Relaxed surfaces of Fe6CoRh5 (Immm)

Miller indices refer to the conventional cell with roughly a = 4.2 Å, b = 12.6 Å, c = 5.9 Å. A slab's termination, or an adsorbate's site, needn't be the most stable one. Unless it was free, the lattice is the bulk crystal's, which may come from another functional.

A (010) slab (2 Co, 12 Fe and 10 Rh atoms, net moment 53.1 μB), relaxed in r2SCAN:
24
Lattice="4.1999 0 0 0 5.9432 0 0 0 24.8637" pbc="T T F"
Fe 2.1 1.508 7.148
Fe 2.1 4.435 7.148
Rh 0 0 7.303
Rh 0 2.972 7.296
Rh 2.1 0 9.281
Fe 0 1.524 9.268
Co 2.1 2.972 9.287
Fe 0 4.419 9.268
Fe 2.1 1.508 11.339
Fe 2.1 4.435 11.339
Rh 0 0 11.388
Rh 0 2.972 11.389
Rh 2.1 0 13.474
Fe 0 1.463 13.525
Rh 2.1 2.972 13.476
Fe 0 4.48 13.525
Co 0 0 15.577
Fe 2.1 1.447 15.596
Rh 0 2.972 15.583
Fe 2.1 4.496 15.596
Rh 2.1 0 17.568
Rh 2.1 2.972 17.561
Fe 0 1.463 17.716
Fe 0 4.48 17.716

A (100) slab (5 Co, 30 Fe and 25 Rh atoms, net moment 132.7 μB), relaxed in r2SCAN:
60
Lattice="5.9432 0 0 0 12.595 0 0 0 22.7398" pbc="T T F"
Fe 1.463 0 7.146
Fe 4.48 0 7.146
Fe 1.521 4.252 7.099
Fe 4.422 4.252 7.099
Fe 1.521 8.343 7.099
Fe 4.422 8.343 7.099
Rh 0 2.108 7.268
Rh 2.972 2.112 7.277
Rh 0 6.298 7.304
Rh 0 10.487 7.268
Rh 2.972 10.483 7.277
Co 2.972 6.298 7.383
Fe 1.462 2.066 9.242
Fe 4.481 2.066 9.242
Fe 1.462 10.529 9.242
Fe 4.481 10.529 9.242
Co 0 0 9.278
Rh 2.972 0 9.287
Rh 0 4.196 9.274
Rh 2.972 4.195 9.27
Fe 1.524 6.298 9.269
Fe 4.419 6.298 9.269
Rh 0 8.399 9.274
Rh 2.972 8.4 9.27
Fe 1.441 0 11.37
Fe 4.503 0 11.37
Rh 0 2.097 11.37
Rh 2.972 2.094 11.37
Fe 1.51 4.231 11.37
Fe 4.433 4.231 11.37
Rh 0 6.298 11.37
Co 2.972 6.298 11.37
Fe 1.51 8.364 11.37
Fe 4.433 8.364 11.37
Rh 0 10.498 11.37
Rh 2.972 10.501 11.37
Co 0 0 13.462
Rh 2.972 0 13.453
Fe 1.462 2.066 13.498
Fe 4.481 2.066 13.498
Rh 0 4.196 13.466
Rh 2.972 4.195 13.47
Fe 1.524 6.298 13.471
Fe 4.419 6.298 13.471
Rh 0 8.399 13.466
Rh 2.972 8.4 13.47
Fe 1.462 10.529 13.498
Fe 4.481 10.529 13.498
Rh 0 6.298 15.436
Co 2.972 6.298 15.357
Rh 0 2.108 15.472
Rh 2.972 2.112 15.463
Rh 0 10.487 15.472
Rh 2.972 10.483 15.463
Fe 1.463 0 15.593
Fe 4.48 0 15.593
Fe 1.521 4.252 15.641
Fe 4.422 4.252 15.641
Fe 1.521 8.343 15.641
Fe 4.422 8.343 15.641

A (132) slab (5 Co, 30 Fe and 25 Rh atoms, net moment 132.6 μB), relaxed in r2SCAN:
60
Lattice="7.2732 0 0 0.003 10.2897 0 0 0 22.8204" pbc="T T F"
Fe 2.426 0.924 7.147
Fe 0.057 2.586 7.14
Fe 4.798 4.272 7.139
Fe 4.851 9.437 7.117
Fe 2.416 5.977 7.197
Fe 0.022 7.706 7.17
Rh 0.011 0.009 7.322
Rh 4.859 1.724 7.316
Rh 0.02 5.145 7.314
Rh 4.851 6.855 7.313
Rh 2.411 8.575 7.325
Co 2.423 3.438 7.411
Fe 6.077 0.849 9.315
Rh 1.21 1.722 9.321
Fe 3.625 2.584 9.264
Rh 6.069 3.433 9.315
Fe 1.234 4.315 9.276
Rh 3.648 5.143 9.317
Fe 6.107 6.017 9.283
Co 1.214 6.865 9.318
Fe 3.6 7.703 9.281
Rh 6.063 8.575 9.311
Fe 1.196 9.409 9.319
Rh 3.639 10.287 9.312
Co 0 0 11.41
Fe 2.384 0.845 11.409
Rh 4.848 1.715 11.414
Fe 7.256 2.549 11.441
Rh 2.423 3.43 11.415
Fe 4.871 4.273 11.445
Rh 0.001 5.145 11.41
Fe 2.405 6.016 11.376
Rh 4.853 6.86 11.406
Fe 0.021 7.74 11.379
Rh 2.428 8.575 11.407
Fe 4.892 9.445 11.411
Rh 3.638 0.003 13.509
Fe 6.08 0.881 13.501
Rh 1.213 1.715 13.51
Fe 3.676 2.587 13.54
Co 6.062 3.425 13.502
Fe 1.169 4.273 13.538
Rh 3.629 5.147 13.504
Fe 6.042 5.974 13.544
Rh 1.207 6.856 13.506
Rh 6.066 8.568 13.499
Fe 1.199 9.44 13.506
Fe 3.651 7.705 13.556
Co 4.853 6.851 15.41
Rh 4.865 1.715 15.496
Rh 2.425 3.435 15.507
Rh 7.256 5.145 15.506
Rh 2.417 8.566 15.505
Rh 7.266 10.281 15.498
Fe 7.254 2.583 15.65
Fe 4.86 4.313 15.623
Fe 2.425 0.852 15.703
Fe 2.478 6.018 15.681
Fe 7.219 7.703 15.68
Fe 4.85 9.366 15.674

A (112) slab (5 Co, 30 Fe and 25 Rh atoms, net moment 133.6 μB), relaxed in r2SCAN:
60
Lattice="7.2732 0 0 -2.4197 9.0732 0 0 0 25.5147" pbc="T T F"
Fe 4.864 4.303 7.242
Fe -0.041 8.85 7.273
Rh 3.584 2.002 7.394
Rh -1.255 6.553 7.383
Fe 3.638 6.893 7.947
Fe 1.183 2.28 8.015
Rh 2.467 4.581 8.114
Co 0.067 0.022 8.184
Fe 4.917 0.27 8.607
Fe 0.033 4.801 8.644
Rh 6.07 2.606 8.778
Rh 1.224 7.162 8.793
Rh 2.448 0.672 9.616
Fe 3.605 2.952 9.601
Rh 4.867 5.212 9.607
Fe -1.216 7.505 9.58
Fe 0.017 0.996 10.338
Co 1.207 3.241 10.384
Fe 2.401 5.495 10.394
Rh 3.628 7.782 10.39
Fe 6.1 3.54 11.119
Rh 4.847 1.275 11.162
Rh -0.007 5.81 11.153
Fe 1.229 8.059 11.168
Fe 2.407 1.666 11.956
Rh 3.647 3.905 11.975
Fe 4.813 6.185 11.992
Rh -1.208 8.444 11.984
Fe 1.23 4.227 12.718
Rh -0.001 1.943 12.757
Co 2.425 6.479 12.757
Fe 3.621 8.731 12.797
Rh 6.058 4.514 13.531
Fe 0.037 6.774 13.522
Rh 1.204 9.053 13.54
Fe 4.863 2.219 13.559
Fe 3.621 4.899 14.346
Fe 1.17 0.345 14.396
Rh 2.423 2.61 14.353
Rh 4.858 7.148 14.361
Co 6.063 0.644 15.131
Rh 1.222 5.176 15.124
Fe 2.449 7.463 15.12
Fe -0.02 2.889 15.177
Fe 3.666 0.933 15.914
Rh 4.823 3.213 15.898
Fe -1.206 5.453 15.934
Rh -0.016 7.747 15.907
Rh 1.2 1.279 16.736
Rh 3.627 5.796 16.722
Fe 2.353 3.615 16.908
Fe 4.818 8.157 16.871
Co -0.07 3.863 17.33
Rh 2.384 8.377 17.4
Fe 6.087 1.606 17.499
Fe 1.213 6.066 17.568
Rh 3.686 1.883 18.121
Rh -1.168 6.406 18.132
Fe 4.891 4.108 18.242
Fe -0.014 8.655 18.273
